Relaxed structures: Zn0.0625Cd0.9375Se/Hg0.25Cd0.3125Mg0.4375Se on Zn0.125Cd0.875Se(001)

Each layer is strained to the substrate's lattice, and an alloy is one quasirandom cell.

Bulk Hg0.25Cd0.3125Mg0.4375Se, strained in its (001) plane (5 Cd, 4 Hg, 7 Mg and 16 Se atoms), relaxed in r2SCAN+rVV10:
32
Lattice="8.5659 0 0 0 8.5659 0 0 0 12.0576" pbc="T T T"
Mg 4.286 4.286 0.796
Cd 8.535 4.311 0.792
Hg 4.308 8.537 0.766
Hg 8.557 8.547 0.774
Se 2.176 4.371 2.243
Se 6.363 4.293 2.308
Se 2.147 8.519 2.338
Se 6.43 8.555 2.396
Mg 6.45 2.169 3.743
Hg 2.16 2.19 3.8
Mg 2.114 6.404 3.8
Mg 6.4 6.397 3.791
Se 4.263 6.336 5.216
Se 8.544 6.354 5.228
Se 4.382 2.207 5.279
Se 8.501 2.196 5.289
Hg 4.318 8.537 6.733
Cd 8.559 8.541 6.734
Mg 4.285 4.289 6.778
Mg 8.559 4.29 6.777
Se 2.141 4.284 8.186
Se 6.42 4.347 8.223
Se 2.142 0 8.278
Se 6.449 8.523 8.341
Cd 2.161 2.168 9.786
Cd 6.415 2.186 9.768
Cd 2.156 6.401 9.795
Mg 6.398 6.399 9.77
Se 8.505 6.408 11.239
Se 0 2.166 11.308
Se 4.336 6.338 11.297
Se 4.291 2.203 11.352

A superlattice of the two layers (28 Cd, 7 Hg, 11 Mg, 48 Se and 2 Zn atoms), relaxed in r2SCAN:
96
Lattice="8.5659 0 0 0 8.5659 0 0 0 36.4746" pbc="T T T"
Cd 4.289 4.307 0.723
Cd 8.559 4.298 0.706
Zn 8.552 8.548 0.713
Cd 4.284 8.555 0.731
Se 2.02 8.564 2.138
Se 2.139 4.286 2.245
Se 6.537 8.556 2.161
Se 6.427 4.293 2.267
Cd 2.121 2.11 3.749
Cd 6.439 2.111 3.757
Cd 2.121 6.457 3.754
Cd 6.442 6.456 3.78
Se 0 2.142 5.328
Se 4.278 2.135 5.298
Se 0.006 6.425 5.34
Se 4.274 6.431 5.307
Cd 0.001 0.004 6.878
Cd 4.28 0.003 6.869
Cd 0 4.28 6.886
Cd 4.28 4.28 6.877
Se 2.14 0 8.422
Se 6.423 -0.001 8.419
Se 2.132 4.282 8.453
Se 6.43 4.283 8.451
Cd 2.107 2.123 9.995
Cd 6.455 2.123 9.994
Cd 2.107 6.441 9.997
Cd 6.455 6.442 9.996
Se 4.281 2.139 11.494
Se 4.281 6.425 11.499
Se 8.564 2.023 11.607
Se 8.564 6.541 11.611
Cd 4.277 0.001 13.043
Zn 8.565 0.001 13.047
Cd 0 4.281 13.023
Cd 4.278 4.28 13.034
Se 2.029 0.001 14.473
Se 6.53 0.007 14.465
Se 2.138 4.276 14.575
Se 6.423 4.274 14.567
Cd 2.13 2.105 16.09
Cd 6.432 2.107 16.085
Cd 2.129 6.454 16.077
Cd 6.431 6.458 16.058
Se 8.561 2.138 17.649
Se 4.283 2.169 17.641
Se 4.288 6.378 17.616
Se 8.554 6.425 17.625
Mg 4.293 4.281 19.122
Cd 8.546 4.289 19.186
Hg 4.295 8.545 19.179
Hg 8.556 8.554 19.222
Se 2.203 4.376 20.62
Se 6.35 4.282 20.674
Se 2.152 8.53 20.772
Se 6.414 8.556 20.813
Mg 6.425 2.176 22.146
Hg 2.156 2.218 22.208
Mg 2.14 6.4 22.199
Mg 6.42 6.379 22.17
Se 4.288 6.331 23.605
Se 8.557 6.355 23.609
Se 4.378 2.216 23.691
Se 8.484 2.209 23.682
Hg 4.319 8.53 25.125
Cd 8.554 8.545 25.123
Mg 4.3 4.302 25.178
Mg 8.55 4.304 25.164
Se 2.142 4.282 26.558
Se 6.425 4.357 26.618
Se 6.447 8.52 26.743
Se 2.141 8.561 26.674
Cd 2.165 2.176 28.173
Cd 6.406 2.193 28.161
Cd 2.165 6.385 28.182
Mg 6.406 6.399 28.175
Se 8.512 6.38 29.627
Se 0 2.175 29.692
Se 4.342 6.311 29.697
Se 4.288 2.229 29.758
Hg 4.309 8.534 31.186
Hg 8.548 8.539 31.188
Mg 4.301 4.291 31.299
Cd 8.546 4.3 31.263
Se 2.171 4.372 32.747
Se 2.14 8.499 32.74
Se 6.392 4.29 32.817
Se 6.431 8.557 32.813
Hg 2.113 2.144 34.239
Mg 6.454 2.134 34.215
Mg 6.445 6.432 34.249
Mg 2.112 6.441 34.268
Se 4.282 6.431 35.626
Se 4.359 2.148 35.684
Se 8.558 6.535 35.728
Se 8.497 2.03 35.783
